Relaxed point defects in Ta2IrCo5 (P4/mmm)

Each is one defect in a periodic cell, named by the atoms that it adds and removes. Nearby atoms may have rearranged, and its site needn't be the most stable one. Unless it was free, the lattice is the bulk crystal's, which may come from another functional.

One interstitial H atom (Co25HIr5Ta10, net moment 17.3 μB), relaxed in r2SCAN with the lattice free:
41
Lattice="3.7181 -0.0002 7.2375 7.4365 -3.7178 -0.0001 0.0002 7.4357 -7.2377" pbc="T T T"
Co 7.417 1.894 -5.35
Co 5.572 3.751 -5.368
Co 3.707 5.613 -5.349
Ta 7.38 0.041 -3.596
Co 5.562 1.892 -3.608
Ta 3.756 3.754 -3.608
Ta 7.389 3.758 -3.597
Co 1.842 5.609 -3.609
Co 3.71 1.891 -1.864
Co 7.415 1.894 -1.86
Co 9.275 3.739 -1.866
Co 1.848 3.755 -1.883
Co 3.711 5.605 -1.863
Co 5.559 0.035 -1.846
Co 5.566 3.751 -1.843
Ta 7.417 -3.696 -0.003
Ir 5.566 -1.83 0.011
Ta 3.712 0.026 0.008
Ta 7.414 0.04 -0.002
Ir 1.847 1.891 -0.032
Ir 5.56 1.895 0.024
Ir 9.28 1.886 0.005
Ta 7.422 3.748 0.019
Ta 3.711 3.759 0.005
Ir 5.564 5.612 0.022
Co 7.412 -1.828 1.871
Co 1.841 0.019 1.889
Co 5.568 0.037 1.891
Co 9.278 0.037 1.87
Co 3.711 1.892 1.889
Co 7.429 1.886 1.89
Co 5.56 3.75 1.907
H 9.269 -1.83 1.983
Co 5.567 -1.822 3.628
Ta 3.712 0.023 3.64
Ta 7.441 0.019 3.641
Co 5.57 1.893 3.633
Co 9.277 -1.834 3.674
Co 7.417 -1.829 5.39
Co 5.568 0.032 5.373
Co 3.703 1.89 5.371
